Relaxed point defects in MgAl4GeN6 (P21)

Each is one defect in a periodic cell, named by the atoms that it adds and removes. Nearby atoms may have rearranged, and its site needn't be the most stable one. Unless it was free, the lattice is the bulk crystal's, which may come from another functional.

One N vacancy (Al32Ge8Mg8N47, charge +3), loosely relaxed in r2SCAN:
95
Lattice="0 10.0881 0 -4.7402 5.044 -8.1415 -7.8993 5.044 8.1404" pbc="T T T"
Al -4.755 10.165 -6.294
N -4.657 12.1 -6.278
Al -4.767 14.516 -6.287
Al -7.943 7.584 -4.493
N -7.889 9.481 -4.535
N -4.751 9.517 -4.502
Al -7.92 12.622 -4.506
N -7.882 14.527 -4.535
N -4.753 14.507 -4.458
Al -4.723 12.572 -4.428
Al -4.751 7.722 -4.123
Al -3.141 5.044 -3.642
N -6.323 6.957 -3.646
N -3.184 6.966 -3.613
Al -6.384 10.114 -3.618
Al -3.102 10.121 -3.627
N -6.317 12.001 -3.641
N -3.156 12.005 -3.597
Al -6.352 15.123 -3.627
N -3.063 4.419 -1.872
N -9.381 9.466 -1.879
N -6.412 9.451 -1.869
N -3.06 9.458 -1.87
Al -9.415 12.629 -1.898
N -9.386 14.498 -1.875
N -6.415 14.507 -1.865
Al -6.352 7.574 -1.789
Al -3.142 7.579 -1.789
Al -6.323 12.629 -1.835
Al -3.158 12.628 -1.826
Al -9.458 17.677 -1.85
N -1.561 6.93 -1.067
N -1.557 1.895 -1.043
Ge -1.571 5.066 -0.973
N -7.911 6.929 -1.032
Ge -7.902 10.112 -0.952
Ge -1.566 10.113 -0.963
N -7.896 11.982 -1.043
Mg -11.063 15.166 -0.98
Mg -4.744 5.019 -0.892
N -4.74 7.11 -0.892
Mg -11.057 10.045 -0.921
Mg -4.744 10.068 -0.891
N -11.06 12.145 -0.938
N -4.735 12.154 -0.887
Ge -7.902 15.147 -0.944
N -11.06 17.211 -0.917
Ge -10.764 12.8 0.72
Mg -1.739 2.563 0.816
N -1.557 4.601 0.895
Mg -1.65 7.485 0.855
Mg -7.888 7.566 0.898
N -7.91 9.659 0.89
N -1.574 9.652 0.891
Mg -7.846 12.564 0.897
Ge -4.753 12.634 0.946
N -7.91 14.646 0.888
Ge -11.002 17.65 0.894
N -4.746 4.409 1.044
Ge -4.755 7.589 0.951
N -11.057 9.45 1.019
N -4.744 9.456 1.044
N -11.073 14.562 1.022
Al -6.315 5.05 1.846
Al -3.192 5.058 1.843
Al -9.498 10.076 1.821
Al -3.186 10.101 1.844
N -6.237 6.931 1.859
N -3.268 6.931 1.87
Al -6.309 10.093 1.852
N -9.655 11.984 1.87
N -6.214 11.971 1.88
N -3.255 11.98 1.883
Al -9.439 15.176 1.851
N -9.567 17.034 1.87
Al -9.489 7.591 3.644
Al -6.306 7.571 3.621
N -9.481 9.501 3.595
N -6.334 9.478 3.648
Al -6.301 12.617 3.637
N -9.468 14.533 3.601
N -6.334 14.523 3.646
Al -9.498 12.646 3.665
Al -4.733 5.049 4.486
N -7.892 6.96 4.473
N -4.754 6.955 4.507
Al -7.913 10.096 4.48
Al -4.727 10.095 4.487
N -7.903 12.007 4.466
N -4.756 12.002 4.533
Al -7.901 15.141 4.494
Al -7.921 7.595 6.246
N -7.991 9.463 6.254
Al -7.904 12.633 6.264
N -7.992 14.511 6.263

One N vacancy (Al32Ge8Mg8N47, charge +1), loosely relaxed in r2SCAN:
95
Lattice="0 10.0881 0 -4.7402 5.044 -8.1415 -7.8993 5.044 8.1404" pbc="T T T"
Al -4.717 4.87 -6.305
Al -4.737 10.124 -6.299
N -4.654 12.013 -6.276
Al -7.931 7.589 -4.5
N -7.886 9.493 -4.535
N -4.755 9.494 -4.494
Al -7.923 12.622 -4.494
Al -4.722 12.604 -4.494
N -7.882 14.533 -4.538
N -4.743 14.546 -4.495
Al -4.718 7.632 -4.373
N -6.305 6.963 -3.673
N -6.305 12.013 -3.653
Al -3.124 5.047 -3.642
N -3.174 6.961 -3.616
Al -6.353 10.108 -3.631
Al -3.125 10.108 -3.644
N -3.171 12.012 -3.606
Al -6.344 15.134 -3.637
N -3.063 4.424 -1.873
N -9.381 9.458 -1.875
N -6.411 9.461 -1.874
N -3.061 9.463 -1.873
N -9.381 14.504 -1.874
N -6.409 14.51 -1.875
Al -6.329 7.583 -1.836
Al -3.147 7.581 -1.816
Al -9.473 12.625 -1.821
Al -6.326 12.627 -1.843
Al -3.153 12.631 -1.828
Al -9.468 17.664 -1.836
N -7.891 6.935 -1.051
N -1.567 1.9 -1.047
N -1.571 6.937 -1.046
Ge -1.568 10.122 -0.973
N -7.893 11.982 -1.046
Mg -4.741 5.025 -0.897
Ge -1.572 5.064 -0.949
N -4.739 7.115 -0.894
Mg -11.052 10.078 -0.915
Ge -7.899 10.113 -0.948
Mg -4.741 10.073 -0.899
N -11.08 12.159 -0.884
N -4.737 12.159 -0.89
Mg -11.058 15.08 -0.897
Ge -7.898 15.151 -0.946
N -11.059 17.181 -0.895
Mg -1.572 2.49 0.885
N -1.567 4.573 0.894
Mg -7.898 7.541 0.897
Mg -1.594 7.55 0.89
Ge -4.744 7.592 0.947
N -7.899 9.636 0.889
N -1.561 9.687 0.892
Mg -7.925 12.579 0.899
Ge -4.745 12.642 0.942
N -7.901 14.668 0.887
Ge -11.045 17.654 0.928
N -4.743 4.421 1.043
N -11.046 9.452 1.026
N -4.739 9.464 1.041
Ge -11.165 12.6 0.985
N -11.087 14.495 1.058
Al -6.315 5.053 1.846
Al -3.171 5.06 1.831
Al -9.481 10.102 1.83
Al -6.311 10.101 1.847
Al -3.181 10.116 1.839
Al -9.491 15.126 1.826
N -6.225 6.937 1.866
N -3.252 6.945 1.869
N -9.629 11.978 1.877
N -6.227 11.984 1.864
N -3.241 11.996 1.87
N -9.578 17.014 1.866
Al -9.489 7.571 3.638
Al -6.302 7.57 3.634
N -9.465 9.48 3.601
N -6.329 9.481 3.647
Al -9.489 12.625 3.64
Al -6.301 12.615 3.632
N -9.464 14.527 3.607
N -6.329 14.524 3.648
Al -4.727 5.056 4.496
N -7.888 6.956 4.482
N -4.756 6.964 4.538
Al -7.91 10.09 4.496
Al -4.726 10.095 4.497
N -7.89 12.001 4.478
N -4.751 12.005 4.53
Al -7.907 15.134 4.496
Al -7.901 7.583 6.277
N -7.994 9.463 6.263
Al -7.898 12.613 6.282
N -7.986 14.498 6.268

One N vacancy (Al32Ge8Mg8N47, charge -3), loosely relaxed in r2SCAN:
95
Lattice="0 10.0881 0 -4.7402 5.044 -8.1415 -7.8993 5.044 8.1404" pbc="T T T"
Al -4.73 5.115 -6.28
Al -4.679 9.899 -6.281
N -4.641 11.869 -6.252
Al -4.845 7.56 -4.638
N -7.87 14.539 -4.555
Al -7.874 7.578 -4.51
N -7.879 9.491 -4.528
Al -4.702 12.542 -4.506
Al -7.886 12.63 -4.519
N -4.741 9.544 -4.371
N -4.739 14.423 -4.446
Al -3.172 5.048 -3.662
Al -6.299 15.154 -3.664
N -3.233 6.959 -3.636
Al -6.328 10.102 -3.61
Al -3.129 10.1 -3.625
N -6.319 12.005 -3.641
N -3.133 12.002 -3.579
N -6.361 6.962 -3.545
N -3.066 4.421 -1.878
Al -3.163 7.587 -1.863
N -9.404 9.473 -1.863
N -3.046 9.464 -1.858
Al -9.447 12.649 -1.888
Al -6.317 12.642 -1.855
N -9.337 14.533 -1.92
N -6.4 14.521 -1.871
Al -6.342 7.597 -1.809
N -6.43 9.477 -1.831
Al -3.119 12.63 -1.808
Al -9.489 17.673 -1.829
N -1.58 6.936 -1.085
N -7.886 12.003 -1.055
N -11.005 12.198 -1.087
N -1.55 1.896 -1.004
N -7.915 6.959 -1.007
Mg -4.728 5.033 -0.904
Ge -1.577 5.062 -0.95
N -4.741 7.125 -0.876
Ge -7.922 10.135 -0.936
Mg -4.727 10.077 -0.909
Ge -1.556 10.106 -0.921
N -4.736 12.165 -0.898
Mg -11.04 15.05 -0.928
Ge -7.888 15.17 -0.945
N -11.07 17.16 -0.931
Mg -11.09 10.154 -0.835
N -1.602 4.597 0.863
Mg -1.536 7.472 0.891
Mg -7.91 7.579 0.923
N -1.603 9.54 0.866
N -7.918 9.666 0.903
Mg -8.004 12.583 0.904
Ge -4.732 12.64 0.94
N -7.863 14.67 0.886
N -4.742 4.427 1.045
Ge -4.725 7.608 0.953
N -11.071 9.343 1.049
N -4.748 9.482 1.049
Ge -11.402 12.554 0.964
N -10.968 14.612 0.979
Ge -11.064 17.57 0.951
Mg -1.351 2.442 1.053
Al -3.147 5.048 1.823
Al -6.307 5.066 1.844
Al -9.564 10.111 1.827
Al -6.324 10.125 1.844
Al -3.129 10.115 1.811
N -6.251 12.007 1.849
N -3.244 11.992 1.847
Al -9.472 15.148 1.82
N -3.245 6.936 1.861
N -6.22 6.955 1.866
N -9.694 11.979 1.86
N -9.532 17.025 1.901
Al -9.492 7.584 3.645
Al -6.296 7.576 3.645
N -9.471 9.491 3.607
N -6.327 9.496 3.645
Al -9.563 12.617 3.603
Al -6.315 12.628 3.623
N -9.456 14.524 3.612
N -6.326 14.539 3.647
Al -4.716 5.063 4.5
N -7.89 6.963 4.462
N -4.713 6.97 4.478
Al -7.929 10.107 4.489
Al -4.7 10.123 4.47
N -7.905 12.015 4.459
N -4.753 12.031 4.513
Al -7.917 15.142 4.506
N -8.007 9.467 6.239
Al -7.879 7.58 6.284
Al -7.902 12.621 6.274
N -7.977 14.503 6.266

One N vacancy (Al32Ge8Mg8N47, charge -2, atomic moments summing to 0.4 μB), relaxed in r2SCAN:
95
Lattice="0 10.0881 0 -4.7402 5.044 -8.1415 -7.8993 5.044 8.1404" pbc="T T T"
Al -4.696 9.999 -6.294
N -4.646 11.921 -6.256
Al -4.756 5.122 -6.213
Al -4.846 7.491 -4.598
Al -7.893 7.572 -4.5
N -7.881 9.483 -4.531
Al -7.886 12.619 -4.518
Al -4.708 12.556 -4.492
N -7.87 14.53 -4.548
N -4.745 9.486 -4.439
N -4.743 14.432 -4.42
Al -3.159 5.042 -3.644
N -3.221 6.953 -3.631
Al -6.326 10.078 -3.625
Al -3.137 10.078 -3.639
N -6.31 11.986 -3.643
N -3.146 11.986 -3.584
Al -6.317 15.144 -3.639
N -6.373 6.954 -3.541
N -3.057 4.413 -1.867
Al -3.162 7.576 -1.855
N -9.392 9.47 -1.869
N -3.054 9.455 -1.864
Al -9.436 12.645 -1.889
Al -6.311 12.628 -1.851
N -9.348 14.53 -1.907
N -6.406 14.507 -1.861
Al -6.342 7.591 -1.803
N -6.418 9.471 -1.841
Al -3.12 12.62 -1.809
Al -9.481 17.674 -1.83
N -1.579 6.933 -1.068
N -7.881 11.997 -1.056
N -10.996 12.177 -1.073
N -1.544 1.894 -1.013
N -7.916 6.955 -1.005
Mg -4.729 5.024 -0.902
Ge -1.569 5.056 -0.942
N -4.741 7.116 -0.876
Mg -11.077 10.123 -0.87
Ge -7.911 10.13 -0.942
Mg -4.727 10.072 -0.9
Ge -1.563 10.109 -0.937
N -4.729 12.158 -0.892
Mg -11.041 15.092 -0.928
Ge -7.89 15.167 -0.941
N -11.072 17.193 -0.913
N -1.579 4.578 0.878
Mg -1.547 7.52 0.891
Mg -7.91 7.574 0.924
N -1.584 9.597 0.876
N -7.918 9.663 0.899
Ge -11.31 12.622 0.871
Mg -7.977 12.585 0.899
Ge -4.731 12.639 0.943
N -7.878 14.675 0.89
Mg -1.367 2.432 1.029
N -4.739 4.424 1.045
Ge -4.725 7.598 0.953
N -11.002 14.591 0.989
Ge -11.074 17.642 0.951
N -11.097 9.423 1.06
N -4.743 9.474 1.052
Al -3.145 5.043 1.824
Al -6.307 5.061 1.843
Al -9.548 10.129 1.827
Al -6.321 10.118 1.844
Al -3.139 10.12 1.822
N -9.683 11.996 1.839
Al -9.482 15.152 1.817
N -6.221 6.949 1.864
N -3.237 6.934 1.857
N -6.245 12 1.852
N -3.241 11.996 1.855
N -9.562 17.038 1.884
Al -9.498 7.578 3.643
Al -6.295 7.574 3.637
N -9.474 9.489 3.603
N -6.329 9.491 3.645
Al -9.555 12.616 3.597
Al -6.316 12.624 3.624
N -9.461 14.525 3.601
N -6.328 14.535 3.647
Al -4.716 5.059 4.494
N -7.89 6.961 4.46
N -4.717 6.966 4.482
Al -7.927 10.101 4.489
Al -4.706 10.113 4.475
N -7.909 12.011 4.458
N -4.761 12.02 4.521
Al -7.919 15.139 4.498
N -7.995 9.467 6.247
Al -7.877 7.578 6.276
Al -7.909 12.621 6.271
N -7.985 14.503 6.261

One N vacancy (Al32Ge8Mg8N47, charge +2, atomic moments summing to 0.5 μB), loosely relaxed in r2SCAN:
95
Lattice="0 10.0881 0 -4.7402 5.044 -8.1415 -7.8993 5.044 8.1404" pbc="T T T"
Al -4.745 10.164 -6.298
N -4.656 12.093 -6.278
Al -4.757 14.61 -6.297
Al -7.936 7.588 -4.501
N -7.887 9.488 -4.535
N -4.752 9.521 -4.5
Al -7.924 12.623 -4.497
N -7.881 14.531 -4.538
N -4.748 14.517 -4.466
Al -4.721 12.58 -4.444
Al -4.733 7.683 -4.267
N -6.311 6.963 -3.664
Al -3.134 5.046 -3.643
N -3.181 6.965 -3.617
Al -6.37 10.111 -3.622
Al -3.11 10.114 -3.634
N -6.313 12.006 -3.644
N -3.158 12.007 -3.598
Al -6.349 15.131 -3.633
N -3.063 4.422 -1.873
N -9.383 9.463 -1.876
N -6.413 9.458 -1.87
N -3.06 9.462 -1.872
Al -9.445 12.631 -1.851
N -9.378 14.504 -1.879
N -6.411 14.512 -1.872
Al -6.336 7.582 -1.816
Al -3.148 7.583 -1.808
Al -6.324 12.63 -1.838
Al -3.153 12.63 -1.821
Al -9.462 17.671 -1.848
N -1.567 6.932 -1.068
N -1.562 1.896 -1.038
Ge -1.571 5.064 -0.965
N -7.898 6.936 -1.045
Ge -1.566 10.115 -0.968
N -7.892 11.982 -1.046
Mg -4.742 5.024 -0.894
N -4.738 7.114 -0.891
Mg -11.056 10.072 -0.919
Ge -7.902 10.114 -0.949
Mg -4.743 10.072 -0.897
N -11.071 12.163 -0.912
N -4.736 12.157 -0.889
Mg -11.057 15.115 -0.945
Ge -7.898 15.152 -0.946
N -11.058 17.188 -0.914
Mg -1.622 2.528 0.865
N -1.56 4.603 0.895
Mg -1.639 7.494 0.861
Mg -7.89 7.557 0.895
N -1.577 9.649 0.887
N -7.906 9.651 0.89
Mg -7.895 12.575 0.894
Ge -4.746 12.638 0.942
Ge -11.011 12.705 0.87
N -7.903 14.659 0.885
Ge -11.008 17.645 0.898
N -4.744 4.415 1.042
Ge -4.753 7.592 0.95
N -11.047 9.445 1.015
N -4.743 9.462 1.042
N -11.078 14.558 1.036
Al -6.315 5.052 1.844
Al -3.184 5.058 1.837
Al -9.493 10.094 1.824
Al -6.312 10.1 1.849
Al -3.183 10.109 1.839
Al -9.461 15.149 1.836
N -6.232 6.935 1.863
N -3.267 6.936 1.875
N -9.644 11.986 1.871
N -6.222 11.98 1.868
N -3.24 11.99 1.87
N -9.567 17.022 1.868
Al -9.488 7.582 3.64
Al -6.304 7.571 3.628
N -9.475 9.492 3.596
N -6.331 9.48 3.646
Al -6.299 12.617 3.631
N -9.465 14.53 3.603
N -6.331 14.524 3.645
Al -9.493 12.635 3.651
Al -4.731 5.053 4.492
N -7.891 6.958 4.477
N -4.757 6.962 4.529
Al -7.912 10.093 4.485
Al -4.726 10.095 4.49
N -7.895 12.004 4.468
N -4.752 12.004 4.526
Al -7.903 15.137 4.494
Al -7.914 7.588 6.26
N -7.994 9.461 6.254
Al -7.9 12.623 6.269
N -7.988 14.504 6.265

One N vacancy (Al32Ge8Mg8N47, charge -1), loosely relaxed in r2SCAN:
95
Lattice="0 10.0881 0 -4.7402 5.044 -8.1415 -7.8993 5.044 8.1404" pbc="T T T"
Al -4.7 10.082 -6.311
N -4.655 11.974 -6.256
Al -4.782 5.15 -6.152
Al -4.828 7.422 -4.51
Al -7.917 7.567 -4.484
N -4.757 9.404 -4.518
N -7.883 9.473 -4.535
Al -7.881 12.608 -4.521
Al -4.713 12.575 -4.481
N -7.87 14.523 -4.544
N -4.744 14.455 -4.396
Al -3.149 10.051 -3.659
Al -3.14 5.032 -3.621
N -3.198 6.94 -3.608
Al -6.326 10.052 -3.641
N -6.298 11.967 -3.648
N -3.163 11.966 -3.594
Al -6.338 15.132 -3.612
N -6.386 6.945 -3.533
N -3.046 4.404 -1.851
N -3.059 9.447 -1.871
N -9.382 9.467 -1.875
N -6.409 9.464 -1.852
Al -9.421 12.642 -1.899
N -9.355 14.527 -1.899
Al -6.344 7.586 -1.79
Al -3.156 7.565 -1.834
Al -6.306 12.613 -1.849
Al -3.126 12.61 -1.817
N -6.409 14.494 -1.848
Al -9.477 17.677 -1.825
N -7.876 11.992 -1.057
N -10.985 12.163 -1.088
N -1.541 1.895 -1.04
N -7.917 6.95 -1.003
N -1.573 6.926 -1.042
Ge -1.565 10.116 -0.958
Mg -4.73 5.017 -0.898
Ge -1.556 5.046 -0.93
N -4.74 7.109 -0.874
Mg -11.067 10.106 -0.899
Ge -7.904 10.127 -0.947
Mg -4.728 10.065 -0.894
N -4.724 12.149 -0.888
Mg -11.04 15.124 -0.932
Ge -7.893 15.164 -0.936
N -11.075 17.228 -0.891
Ge -11.236 12.649 0.799
N -1.55 4.541 0.899
Mg -7.912 7.57 0.924
Mg -1.554 7.576 0.894
N -7.919 9.659 0.895
N -1.563 9.674 0.888
Mg -7.958 12.588 0.896
Ge -4.731 12.639 0.945
N -7.89 14.68 0.895
Mg -1.411 2.411 0.977
N -4.735 4.422 1.046
Ge -4.725 7.589 0.955
N -11.031 14.58 0.991
Ge -11.09 17.71 0.955
N -11.132 9.51 1.075
N -4.737 9.466 1.054
Al -3.141 5.036 1.824
Al -6.308 5.058 1.843
N -3.224 6.931 1.849
Al -9.535 10.142 1.828
Al -6.319 10.113 1.844
Al -3.153 10.127 1.833
N -9.674 12.008 1.83
Al -9.493 15.159 1.81
N -6.221 6.944 1.861
N -6.238 11.996 1.855
N -3.24 12.001 1.868
N -9.593 17.057 1.867
Al -9.505 7.574 3.639
Al -6.293 7.572 3.63
N -9.475 9.486 3.602
N -6.33 9.487 3.644
Al -9.545 12.616 3.596
Al -6.317 12.621 3.626
N -9.469 14.526 3.589
N -6.328 14.532 3.646
N -7.893 6.958 4.448
Al -4.715 5.056 4.489
N -4.714 6.964 4.475
Al -7.924 10.098 4.488
Al -4.713 10.105 4.479
N -7.912 12.009 4.461
N -4.771 12.012 4.532
Al -7.921 15.137 4.486
Al -7.872 7.578 6.257
N -7.984 9.468 6.251
Al -7.915 12.622 6.273
N -7.991 14.502 6.253

One N vacancy (Al32Ge8Mg8N47, atomic moments summing to 0.4 μB), loosely relaxed in r2SCAN:
95
Lattice="0 10.0881 0 -4.7402 5.044 -8.1415 -7.8993 5.044 8.1404" pbc="T T T"
Al -4.733 5.052 -6.304
N -4.645 6.937 -6.272
Al -4.719 10.099 -6.287
N -4.644 11.98 -6.281
Al -7.924 7.571 -4.502
Al -4.746 7.558 -4.505
N -7.884 9.48 -4.542
N -4.796 9.466 -4.497
Al -7.912 12.619 -4.502
Al -4.721 12.592 -4.512
N -7.886 14.526 -4.548
N -4.753 14.503 -4.505
N -6.322 6.948 -3.658
N -6.306 11.996 -3.656
Al -6.335 15.127 -3.652
Al -3.156 5.023 -3.644
N -3.229 6.916 -3.579
Al -3.195 10.027 -3.64
Al -6.354 10.089 -3.635
N -3.16 11.956 -3.618
N -3.057 4.395 -1.874
Al -6.331 7.571 -1.855
N -3.081 9.45 -1.857
N -9.385 9.466 -1.875
N -6.421 9.455 -1.87
Al -6.324 12.618 -1.855
N -9.386 14.51 -1.882
N -6.405 14.498 -1.892
Al -3.168 7.565 -1.82
Al -9.468 12.63 -1.832
Al -3.145 12.602 -1.836
Al -9.474 17.672 -1.838
N -1.565 1.895 -1.051
N -7.898 6.939 -1.053
N -1.579 6.939 -1.056
Ge -1.576 10.114 -0.974
N -7.893 11.983 -1.047
Ge -7.891 15.154 -0.97
Mg -4.739 5.011 -0.908
Ge -1.575 5.066 -0.95
N -4.752 7.101 -0.884
Mg -11.08 10.069 -0.935
Ge -7.904 10.112 -0.946
Mg -4.755 10.064 -0.894
N -4.739 12.148 -0.897
N -11.057 12.168 -0.877
Mg -11.039 15.121 -0.87
N -11.075 17.216 -0.902
N -7.862 14.664 0.847
Mg -1.577 2.497 0.894
N -1.561 4.586 0.885
Mg -7.893 7.546 0.892
Mg -1.577 7.54 0.891
Ge -4.743 7.585 0.947
N -7.902 9.639 0.89
N -1.571 9.63 0.865
Mg -7.897 12.589 0.9
Ge -4.739 12.637 0.939
Ge -11.061 17.683 0.938
N -4.736 4.419 1.035
N -11.065 9.472 1.023
N -4.747 9.457 1.043
Ge -11.054 12.648 0.961
N -11.002 14.521 1.109
Al -6.313 5.056 1.847
Al -3.161 5.054 1.825
Al -9.491 10.106 1.832
Al -6.313 10.104 1.844
Al -3.166 10.1 1.817
N -6.225 6.942 1.873
N -3.251 6.937 1.867
N -9.575 12 1.895
N -6.222 11.983 1.862
N -3.254 11.982 1.864
Al -9.373 15.166 1.892
N -9.573 17.045 1.867
Al -9.483 7.566 3.642
Al -6.292 7.589 3.634
N -9.473 9.48 3.608
N -6.334 9.497 3.646
Al -6.302 12.618 3.627
N -6.272 14.515 3.644
Al -9.574 12.611 3.679
Al -7.88 15.181 4.381
Al -4.704 5.057 4.494
N -7.869 7.001 4.498
N -4.747 6.969 4.533
Al -7.92 10.098 4.498
Al -4.723 10.1 4.489
N -7.913 12.028 4.466
N -4.76 12.004 4.53
N -8.021 14.52 6.173
Al -7.895 7.595 6.297
N -7.976 9.481 6.277
Al -7.918 12.634 6.267

One N vacancy (Al32Ge8Mg8N47, charge +3), loosely relaxed in HSE06:
95
Lattice="0 10.0881 0 -4.7402 5.044 -8.1415 -7.8993 5.044 8.1404" pbc="T T T"
Al -4.757 10.184 -6.295
N -4.655 12.125 -6.274
Al -4.774 14.529 -6.288
Al -7.942 7.585 -4.495
N -7.887 9.483 -4.535
N -4.751 9.521 -4.506
Al -7.921 12.624 -4.512
N -7.883 14.53 -4.531
N -4.753 14.508 -4.459
Al -4.723 12.572 -4.415
Al -4.752 7.729 -4.119
Al -3.141 5.043 -3.637
N -6.321 6.961 -3.647
N -3.186 6.968 -3.619
Al -6.385 10.118 -3.617
Al -3.102 10.123 -3.626
N -6.321 12.006 -3.636
N -3.152 12.007 -3.596
Al -6.353 15.125 -3.625
N -3.058 4.416 -1.867
N -6.415 9.449 -1.87
N -9.376 9.465 -1.878
N -3.056 9.455 -1.87
Al -9.417 12.625 -1.903
N -9.383 14.494 -1.871
N -6.419 14.506 -1.864
Al -6.358 7.571 -1.787
Al -3.139 7.575 -1.79
Al -6.321 12.626 -1.827
Al -3.157 12.624 -1.824
Al -9.457 17.675 -1.849
N -1.561 6.923 -1.07
N -1.555 1.886 -1.041
Ge -1.566 5.065 -0.978
N -7.914 6.921 -1.031
Ge -7.901 10.111 -0.955
Ge -1.562 10.107 -0.968
N -7.899 11.977 -1.043
Mg -11.064 15.166 -0.98
Mg -4.745 5.017 -0.892
N -4.74 7.112 -0.891
Mg -11.056 10.041 -0.92
Mg -4.744 10.065 -0.892
N -11.058 12.145 -0.925
N -4.731 12.154 -0.874
Ge -7.902 15.146 -0.945
N -11.058 17.212 -0.912
Ge -10.743 12.811 0.715
Mg -1.753 2.576 0.806
N -1.555 4.609 0.888
Mg -1.654 7.485 0.85
Mg -7.887 7.564 0.9
Ge -4.756 7.588 0.949
N -7.909 9.659 0.881
N -1.576 9.657 0.883
Mg -7.844 12.562 0.9
N -7.912 14.648 0.883
Ge -10.997 17.648 0.893
N -4.745 4.402 1.046
N -11.061 9.443 1.023
N -4.745 9.45 1.046
Ge -4.757 12.631 0.954
N -11.081 14.556 1.027
Al -6.315 5.046 1.847
Al -3.193 5.06 1.842
Al -9.496 10.072 1.819
Al -3.188 10.098 1.845
Al -9.442 15.176 1.85
N -6.232 6.928 1.856
N -3.273 6.932 1.865
Al -6.311 10.088 1.854
N -9.664 11.98 1.867
N -6.213 11.967 1.881
N -3.255 11.979 1.88
N -9.569 17.033 1.869
Al -9.488 7.593 3.642
Al -6.305 7.569 3.618
N -9.482 9.504 3.596
Al -6.301 12.615 3.636
N -9.47 14.535 3.6
N -6.333 14.522 3.648
N -6.334 9.477 3.651
Al -9.498 12.648 3.659
Al -4.731 5.05 4.488
N -7.893 6.963 4.474
N -4.752 6.957 4.503
Al -7.914 10.098 4.481
Al -4.728 10.096 4.491
N -7.905 12.009 4.466
N -4.755 12.003 4.532
Al -7.902 15.142 4.492
Al -7.919 7.591 6.249
N -7.992 9.459 6.253
Al -7.903 12.629 6.266
N -7.992 14.508 6.26

One N vacancy (Al32Ge8Mg8N47, charge +2, atomic moments summing to 0.5 μB), loosely relaxed in HSE06:
95
Lattice="0 10.0881 0 -4.7402 5.044 -8.1415 -7.8993 5.044 8.1404" pbc="T T T"
Al -4.746 10.168 -6.3
N -4.653 12.103 -6.277
Al -4.759 14.626 -6.296
Al -7.934 7.586 -4.505
N -7.887 9.487 -4.534
N -4.749 9.522 -4.501
Al -7.923 12.623 -4.503
N -7.881 14.533 -4.537
N -4.748 14.518 -4.467
Al -4.72 12.579 -4.437
Al -4.736 7.687 -4.268
N -6.308 6.965 -3.666
Al -3.133 5.048 -3.64
N -3.184 6.969 -3.626
Al -6.37 10.113 -3.623
Al -3.108 10.119 -3.632
N -6.315 12.009 -3.642
N -3.155 12.011 -3.596
Al -6.349 15.131 -3.631
N -3.058 4.418 -1.871
N -9.38 9.463 -1.874
N -6.414 9.454 -1.873
N -3.055 9.458 -1.872
Al -9.449 12.629 -1.856
N -9.376 14.503 -1.876
N -6.414 14.508 -1.871
Al -6.341 7.577 -1.814
Al -3.146 7.577 -1.81
Al -6.326 12.626 -1.831
Al -3.149 12.625 -1.817
Al -9.46 17.67 -1.848
N -1.568 6.926 -1.071
N -1.556 1.888 -1.035
Ge -1.568 5.064 -0.971
N -7.901 6.929 -1.044
Ge -7.899 10.114 -0.956
Ge -1.563 10.112 -0.972
N -7.899 11.978 -1.044
Mg -4.742 5.02 -0.895
N -4.738 7.115 -0.89
Mg -11.056 10.071 -0.918
Mg -4.742 10.069 -0.897
N -11.066 12.167 -0.892
N -4.734 12.157 -0.882
Mg -11.058 15.119 -0.942
Ge -7.898 15.152 -0.95
N -11.055 17.193 -0.908
Mg -1.623 2.534 0.863
N -1.559 4.608 0.885
Mg -1.642 7.492 0.857
Mg -7.888 7.558 0.896
Ge -4.752 7.591 0.949
N -7.908 9.655 0.88
N -1.576 9.652 0.879
Mg -7.897 12.575 0.9
Ge -4.745 12.634 0.946
Ge -11.037 12.702 0.884
N -7.902 14.663 0.879
Ge -11.005 17.643 0.901
N -4.743 4.407 1.045
N -11.05 9.439 1.019
N -4.744 9.455 1.044
N -11.08 14.548 1.04
Al -6.314 5.05 1.846
Al -3.184 5.056 1.837
Al -9.493 10.094 1.822
Al -6.313 10.099 1.848
Al -3.183 10.105 1.839
Al -9.462 15.152 1.833
N -6.227 6.935 1.862
N -3.271 6.935 1.869
N -9.661 11.988 1.863
N -6.219 11.98 1.865
N -3.238 11.988 1.865
N -9.568 17.025 1.868
Al -9.486 7.586 3.64
Al -6.302 7.571 3.627
N -9.475 9.497 3.596
N -6.331 9.482 3.648
Al -9.494 12.637 3.642
Al -6.302 12.616 3.627
N -9.466 14.533 3.601
N -6.329 14.525 3.649
Al -4.728 5.057 4.494
N -7.89 6.962 4.479
N -4.754 6.965 4.524
Al -7.912 10.096 4.487
Al -4.725 10.098 4.492
N -7.899 12.008 4.467
N -4.752 12.009 4.524
Al -7.904 15.14 4.493
Al -7.907 7.585 6.266
N -7.994 9.459 6.255
Al -7.899 12.62 6.271
N -7.989 14.503 6.263
